Relaxed structures from a DFT study of one H atom on free-standing monolayer 1H-WS2 with one S vacancy in the upper face

They can include metastable forms, forms that only their symmetry keeps from distorting, and reference structures, such as a clean host or a free molecule. Many lattices were held, and may come from another functional. Learned potentials proposed many of the starting structures, and made any amorphous part.

A sheet (1 H, 53 S and 27 W atoms, net moment 1 μB), relaxed in r2SCAN+rVV10:
81
Lattice="14.2861 8.2481 0 -14.2861 8.2481 0 0 0 17" pbc="T T F"
S 0.001 0.008 6.882
S 1.594 2.785 6.911
S -11.082 8.245 6.91
S 11.1 8.263 6.946
S -1.584 13.741 6.948
S -1.603 2.724 6.962
S 4.764 2.757 6.966
S -6.353 5.495 6.998
S -3.179 5.486 6.999
S -0.011 5.499 6.983
S 3.17 5.515 6.978
S 6.339 5.509 6.982
S 9.507 5.496 6.972
S -7.931 8.245 6.979
S -4.762 8.24 6.998
S -1.593 8.247 6.999
S 1.577 8.258 6.997
S 4.75 8.262 6.999
S 7.927 8.259 6.992
S -6.352 10.993 6.982
S -3.175 10.995 6.991
S -0.008 11.002 6.997
S 3.155 11.011 7
S 6.339 11.003 7
S 9.517 10.999 6.997
S 4.752 13.746 6.984
S 1.551 13.757 6.964
W 1.602 0.928 8.406
W 0.001 3.634 8.511
W 3.164 3.665 8.517
W 6.344 3.669 8.535
W -11.144 6.442 8.512
W -7.949 6.419 8.546
W 1.58 6.412 8.545
W 4.752 6.42 8.548
W 7.93 6.42 8.542
W 11.115 6.424 8.51
W 12.715 9.09 8.486
W -9.536 9.165 8.518
W -6.356 9.164 8.548
W 9.53 9.161 8.548
W -4.767 11.916 8.541
W -1.593 11.932 8.548
W -0.06 14.728 8.488
W -3.169 3.643 8.551
W -4.765 6.407 8.559
W -1.592 6.406 8.554
W -3.179 9.165 8.557
W -0.01 9.17 8.559
W 3.16 9.177 8.56
W 6.342 9.171 8.558
W 1.565 11.941 8.552
W 4.746 11.924 8.555
W 7.93 11.913 8.56
H 14.041 8.117 9.497
S 1.567 2.683 10.048
S -1.552 2.664 10.067
S 4.746 2.747 10.082
S -9.563 5.525 10.093
S -6.364 5.502 10.115
S -3.17 5.478 10.115
S -0.002 5.462 10.092
S 3.163 5.483 10.098
S 6.344 5.499 10.101
S 9.532 5.509 10.088
S -4.77 8.247 10.114
S -1.594 8.243 10.117
S 1.576 8.244 10.114
S 7.939 8.246 10.109
S 11.152 8.228 10.086
S -11.183 8.271 10.05
S -7.962 8.255 10.099
S 4.75 8.251 10.115
S -6.358 11.003 10.101
S -3.181 11.011 10.108
S -0.012 11.015 10.114
S 3.153 11.022 10.116
S 6.336 11.005 10.118
S 9.528 10.989 10.114
S -1.589 13.803 10.085
S 1.526 13.832 10.068

A sheet (1 H, 53 S and 27 W atoms, net moment 1 μB), relaxed in r2SCAN+rVV10:
81
Lattice="14.2861 8.2481 0 -14.2861 8.2481 0 0 0 17" pbc="T T F"
S -11.13 8.234 6.342
S -1.608 13.711 6.333
S -0.001 16.469 6.257
S -1.616 2.704 6.364
S 1.587 2.758 6.359
S -6.368 5.48 6.411
S -3.196 5.473 6.408
S -0.028 5.503 6.382
S 3.166 5.5 6.4
S 6.329 5.491 6.408
S 9.494 5.481 6.382
S -7.96 8.233 6.4
S -4.786 8.228 6.412
S -1.615 8.237 6.405
S 1.57 8.241 6.407
S 4.75 8.243 6.415
S 7.929 8.241 6.406
S 11.113 8.251 6.36
S -9.535 10.989 6.394
S -6.373 10.98 6.404
S -3.198 10.977 6.397
S -0.022 10.979 6.395
S 3.153 10.985 6.402
S 6.335 10.983 6.412
S 9.508 10.981 6.408
S 1.552 13.726 6.351
S 4.741 13.727 6.391
W 1.51 0.887 7.84
W -0.038 3.65 7.911
W 12.77 9.072 7.884
W -9.564 9.153 7.941
W -1.607 11.912 7.944
W 1.553 11.914 7.945
W -3.174 14.651 7.911
W -0.075 14.7 7.852
W 3.123 14.655 7.917
W -3.182 3.627 7.958
W 3.174 3.667 7.952
W 6.33 3.653 7.964
W -7.967 6.4 7.96
W -4.781 6.393 7.972
W -1.61 6.401 7.961
W 1.566 6.401 7.957
W 4.745 6.409 7.973
W 7.927 6.405 7.959
W -6.377 9.148 7.966
W 9.534 9.148 7.957
W -3.199 9.153 7.967
W -0.025 9.155 7.962
W 3.155 9.16 7.97
W 6.342 9.153 7.973
W -4.78 11.903 7.954
W 4.737 11.904 7.962
W 7.923 11.897 7.971
S 1.522 2.675 9.393
S -1.559 2.638 9.476
S -6.378 5.485 9.527
S -3.185 5.463 9.524
S -0.025 5.467 9.503
S 3.15 5.488 9.524
S 6.34 5.489 9.525
S -11.223 8.234 9.454
S -7.985 8.234 9.515
S -4.787 8.232 9.528
S -1.61 8.236 9.524
S 1.563 8.236 9.521
S 4.747 8.245 9.531
S 7.948 8.233 9.523
S 11.196 8.212 9.479
S -9.545 10.971 9.517
S -6.365 10.987 9.521
S -3.189 11.001 9.516
S -0.025 11 9.513
S 3.139 11.007 9.52
S 6.329 10.989 9.528
S 9.523 10.971 9.525
S -4.753 13.746 9.499
S 4.707 13.749 9.503
S -1.583 13.801 9.479
S 1.495 13.812 9.459
H 1.523 2.889 10.743

A sheet (1 H, 53 S and 27 W atoms, net moment 1 μB), relaxed in r2SCAN+rVV10:
81
Lattice="14.2861 8.2481 0 -14.2861 8.2481 0 0 0 17" pbc="T T F"
H 0.05 0.029 6.266
S -1.617 2.799 7.517
S 11.082 8.252 7.537
S -1.598 13.72 7.536
S 1.616 13.696 7.516
S 1.6 2.741 7.558
S 4.761 2.749 7.613
S -4.775 2.758 7.591
S -9.511 5.492 7.585
S -6.352 5.506 7.604
S -3.189 5.519 7.595
S 0 5.514 7.585
S 3.178 5.492 7.608
S 6.347 5.493 7.616
S 9.52 5.497 7.596
S 1.592 8.243 7.604
S 4.764 8.236 7.615
S 7.928 8.245 7.6
S 14.266 8.237 7.632
S -11.113 8.263 7.557
S -7.942 8.255 7.608
S -4.771 8.257 7.614
S -1.594 8.254 7.602
S -6.356 10.999 7.615
S -3.182 10.992 7.599
S 0 10.982 7.59
S 3.185 10.976 7.595
S 6.35 10.99 7.603
W -1.59 0.983 9.033
W 0.056 14.628 9.031
W 1.545 0.893 9.084
W -0.012 3.649 9.111
W -3.172 3.674 9.138
W 11.14 6.432 9.116
W 9.532 9.166 9.138
W -1.582 11.921 9.137
W 1.595 11.913 9.137
W 3.153 14.661 9.11
W -6.352 3.669 9.159
W 3.158 3.65 9.159
W 6.344 3.663 9.177
W -7.944 6.418 9.16
W -4.768 6.42 9.168
W -1.592 6.416 9.154
W 1.586 6.409 9.16
W 4.76 6.405 9.176
W 7.943 6.417 9.164
W -9.546 9.159 9.159
W -6.36 9.168 9.176
W -3.176 9.17 9.168
W 0.001 9.162 9.159
W 3.175 9.158 9.168
W 6.353 9.161 9.17
W -4.758 11.918 9.164
W 4.76 11.91 9.154
S -4.75 2.746 10.705
S -1.557 2.71 10.678
S 1.524 2.678 10.681
S 4.74 2.737 10.726
S -6.358 5.499 10.724
S -3.172 5.491 10.716
S -0.006 5.47 10.697
S 3.159 5.479 10.727
S 6.356 5.498 10.734
S 9.563 5.521 10.702
S -11.205 8.23 10.681
S -7.962 8.246 10.727
S -1.585 8.246 10.721
S 1.583 8.241 10.724
S 4.764 8.244 10.732
S -4.765 8.253 10.731
S 7.961 8.252 10.72
S 11.201 8.272 10.655
S -6.346 11.004 10.733
S -3.159 11.017 10.719
S 0.003 11.01 10.704
S 3.169 11.005 10.716
S 6.348 11.001 10.722
S -1.522 13.813 10.655
S 1.567 13.793 10.677
S 4.733 13.757 10.697

A sheet (1 H, 53 S and 27 W atoms, net moment 1 μB), relaxed in r2SCAN+rVV10:
81
Lattice="14.2861 8.2481 0 -14.2861 8.2481 0 0 0 17" pbc="T T F"
H -1.681 13.699 6.297
S -0.004 0.031 7.404
S 1.597 2.725 7.532
S -1.605 2.771 7.495
S -9.495 5.49 7.545
S -11.108 8.269 7.52
S 11.074 8.271 7.488
S 1.614 13.727 7.494
S -4.776 2.762 7.553
S 4.76 2.751 7.578
S -6.342 5.505 7.571
S -3.178 5.506 7.565
S 0.001 5.499 7.56
S 3.169 5.486 7.581
S 6.332 5.494 7.583
S 9.495 5.494 7.552
S -4.766 8.25 7.584
S -1.589 8.245 7.579
S 1.591 8.239 7.58
S 4.753 8.24 7.585
S 7.917 8.248 7.566
S -7.936 8.257 7.574
S -6.355 10.998 7.588
S -3.184 10.989 7.567
S 0.014 10.979 7.562
S 3.175 10.989 7.572
S 6.347 10.991 7.57
S -1.561 13.768 7.645
W -1.568 0.91 8.981
W -12.766 9.087 9.04
W 0.146 14.781 9.017
W -0.006 3.631 9.084
W 3.159 3.641 9.128
W -6.351 3.667 9.125
W -3.171 3.657 9.104
W 6.34 3.664 9.145
W -11.108 6.414 9.071
W -7.935 6.419 9.125
W -4.757 6.413 9.137
W -1.587 6.404 9.128
W 1.581 6.401 9.136
W 4.75 6.407 9.147
W 7.93 6.415 9.128
W 11.073 6.473 9.08
W -9.542 9.163 9.125
W -6.354 9.164 9.144
W -3.177 9.169 9.139
W 0.006 9.162 9.134
W 3.17 9.164 9.142
W 6.345 9.163 9.136
W 9.529 9.174 9.1
W -4.755 11.924 9.134
W -1.575 11.881 9.112
W 1.583 11.933 9.115
W 4.763 11.918 9.123
S 1.529 2.642 10.639
S -1.554 2.663 10.623
S -11.199 8.226 10.643
S 11.189 8.278 10.626
S -1.505 13.858 10.557
S -4.752 2.745 10.672
S -9.539 5.513 10.667
S -6.351 5.498 10.69
S -3.165 5.474 10.687
S -0.005 5.452 10.673
S 3.155 5.47 10.699
S 6.348 5.5 10.702
S 9.545 5.526 10.677
S -7.958 8.245 10.693
S -4.76 8.247 10.701
S -1.585 8.241 10.692
S 1.583 8.238 10.698
S 4.758 8.247 10.703
S 7.955 8.254 10.682
S -9.545 10.983 10.696
S -6.346 11.004 10.698
S -3.16 11.016 10.695
S 0.006 11.011 10.686
S 3.165 11.019 10.685
S 6.347 11.002 10.689
S 1.587 13.834 10.657

A sheet (1 H, 53 S and 27 W atoms, net moment 1 μB), relaxed in r2SCAN+rVV10:
81
Lattice="14.2861 8.2481 0 -14.2861 8.2481 0 0 0 17" pbc="T T F"
H -0.002 0.058 6.262
S -1.612 2.79 7.535
S 1.61 2.792 7.534
S -1.622 13.72 7.52
S 1.619 13.72 7.521
S -4.769 2.774 7.608
S 4.768 2.775 7.609
S -9.518 5.519 7.599
S -6.353 5.521 7.617
S -3.188 5.527 7.603
S -0.001 5.543 7.578
S 3.186 5.528 7.603
S 6.352 5.521 7.618
S 9.515 5.518 7.599
S -11.111 8.284 7.559
S -7.941 8.272 7.613
S -4.774 8.268 7.621
S -1.597 8.271 7.603
S 1.595 8.272 7.603
S 4.772 8.268 7.621
S 7.939 8.272 7.613
S 11.11 8.284 7.559
S -6.356 11.017 7.618
S -3.19 11.002 7.6
S -0.002 11.001 7.588
S 3.188 11.003 7.6
S 6.355 11.017 7.617
S 0 16.492 7.628
W -0.003 14.622 9.016
W -1.537 0.979 9.065
W 1.536 0.982 9.064
W -0.001 3.68 9.104
W -11.144 6.443 9.119
W 11.141 6.443 9.118
W -1.592 11.934 9.136
W 1.589 11.934 9.136
W -6.348 3.688 9.176
W -3.164 3.684 9.152
W 3.162 3.685 9.152
W 6.346 3.689 9.176
W -7.946 6.44 9.171
W -4.766 6.434 9.177
W -1.591 6.435 9.154
W 1.589 6.436 9.155
W 4.764 6.435 9.178
W 7.945 6.44 9.171
W -9.546 9.186 9.156
W -6.361 9.186 9.181
W -3.179 9.184 9.172
W -0.001 9.182 9.157
W 3.177 9.185 9.172
W 6.359 9.187 9.181
W 9.544 9.186 9.156
W -4.76 11.936 9.166
W 4.758 11.936 9.165
S -1.531 2.728 10.685
S 1.529 2.729 10.685
S -4.742 2.765 10.722
S 4.74 2.764 10.722
S -9.564 5.537 10.706
S -6.358 5.521 10.737
S -3.164 5.508 10.723
S -0.001 5.496 10.694
S 3.162 5.509 10.723
S 6.356 5.522 10.737
S 9.562 5.537 10.706
S -11.222 8.281 10.666
S -7.968 8.271 10.732
S -4.766 8.269 10.738
S -1.585 8.264 10.722
S 1.582 8.264 10.723
S 4.765 8.27 10.738
S 7.966 8.272 10.732
S 11.22 8.28 10.666
S -6.349 11.025 10.735
S -3.164 11.03 10.721
S -0.001 11.03 10.702
S 3.162 11.03 10.721
S 6.347 11.025 10.735
S -1.543 13.816 10.665
S 1.538 13.816 10.665

A sheet (1 H, 53 S and 27 W atoms, net moment 1 μB), relaxed in r2SCAN+rVV10:
81
Lattice="14.2861 8.2481 0 -14.2861 8.2481 0 0 0 17" pbc="T T F"
S -1.607 2.768 6.934
S 14.279 8.244 6.87
S -1.588 13.736 6.946
S 1.599 13.719 6.929
S 1.595 2.727 6.968
S 4.756 2.746 7.012
S -4.767 2.752 6.993
S -9.519 5.497 6.988
S -6.352 5.504 7.003
S -3.184 5.505 6.996
S 0 5.506 6.985
S 3.176 5.486 7.008
S 6.35 5.494 7.013
S 9.527 5.501 6.997
S 1.592 8.243 7
S 4.766 8.239 7.01
S 7.941 8.247 7.002
S -11.132 8.268 6.971
S -7.949 8.256 7.009
S -4.771 8.254 7.011
S -1.593 8.251 6.999
S 11.112 8.258 6.955
S -6.355 10.999 7.013
S -3.177 10.998 6.999
S 0 10.989 6.987
S 3.18 10.985 6.994
S 6.352 10.992 7.001
W 0.044 14.678 8.444
W 1.506 0.883 8.499
W -1.536 0.951 8.456
W -0.01 3.645 8.518
W -3.167 3.66 8.545
W 11.145 6.433 8.524
W 9.543 9.167 8.546
W -1.578 11.926 8.541
W 1.587 11.921 8.539
W 3.147 14.666 8.518
W 3.157 3.646 8.564
W -6.349 3.667 8.559
W 6.344 3.663 8.575
W -7.946 6.418 8.56
W -4.766 6.416 8.565
W -1.59 6.412 8.552
W 1.585 6.408 8.557
W 4.761 6.406 8.572
W 7.946 6.417 8.564
W -9.553 9.161 8.564
W -6.359 9.167 8.573
W -3.175 9.17 8.564
W 0.001 9.163 8.555
W 3.175 9.161 8.563
W 6.356 9.162 8.566
W -4.756 11.92 8.563
W 4.759 11.913 8.553
H 14.265 8.238 9.432
S -4.75 2.746 10.11
S -1.556 2.709 10.085
S 1.53 2.687 10.087
S 4.743 2.739 10.129
S -6.356 5.499 10.121
S -3.17 5.489 10.113
S -0.005 5.471 10.099
S 3.161 5.482 10.123
S 6.356 5.499 10.13
S 9.562 5.52 10.106
S -11.203 8.237 10.084
S -7.961 8.246 10.125
S -1.585 8.245 10.116
S 1.584 8.243 10.118
S 4.764 8.246 10.126
S -4.763 8.251 10.127
S 7.962 8.252 10.119
S 11.203 8.272 10.064
S -6.346 11.003 10.129
S -3.159 11.016 10.117
S 0.002 11.008 10.105
S 3.167 11.007 10.112
S 6.348 11.001 10.119
S -1.523 13.808 10.062
S 1.56 13.792 10.078
S 4.732 13.758 10.1
